Relaxed structures from a DFT study of Pt8Al21 (I41/a)

They can include metastable forms and reference structures, such as a clean host or a free molecule. Learned potentials proposed many of the starting structures, and made any amorphous part.

A crystal (Pt8Al21), relaxed in rev-vdW-DF2:
{"group": "I4_1/a", "origin": 2, "cell": {"a": 13.018, "c": 10.751}, "sites": [["Al", "4b", 0, 0.25, 0.625], ["Al", "16f", 0.0098, 0.0316, 0.6456], ["Al", "16f", 0.0528, 0.3398, 0.2248], ["Al", "16f", 0.0694, 0.3422, 0.8522], ["Al", "16f", 0.0888, 0.0019, 0.9265], ["Al", "16f", 0.2091, 0.4688, 0.6509], ["Pt", "16f", 0.0927, 0.3807, 0.4707], ["Pt", "16f", 0.0984, 0.0348, 0.1661]]}
